Relaxed point defects in SnNi3 (P63/mmc)

Each is one defect in a periodic cell, named by the atoms that it adds and removes. Nearby atoms may have rearranged, and its site needn't be the most stable one. Unless it was free, the lattice is the bulk crystal's, which may come from another functional.

One interstitial H atom (HNi12Sn4), relaxed in r2SCAN with the lattice free:
17
Lattice="-2.6227 -4.5426 0 7.868 4.5426 0 0 0 8.496" pbc="T T T"
Ni -0.03 -1.474 1.021
Ni 1.225 0.699 1.021
Ni 3.961 0.699 1.021
Sn 5.216 3.003 1.042
Ni 1.225 -0.75 3.14
Ni 5.216 1.423 3.14
Sn 2.593 1.488 3.119
Ni 6.584 3.793 3.14
Sn 5.216 3.003 5.241
Ni -0.03 -1.509 5.258
Ni 1.255 0.716 5.258
Ni 3.931 0.716 5.258
H 7.838 4.517 6.329
Ni 1.255 -0.768 7.399
Sn 2.593 1.488 7.417
Ni 5.216 1.458 7.399
Ni 6.553 3.775 7.399
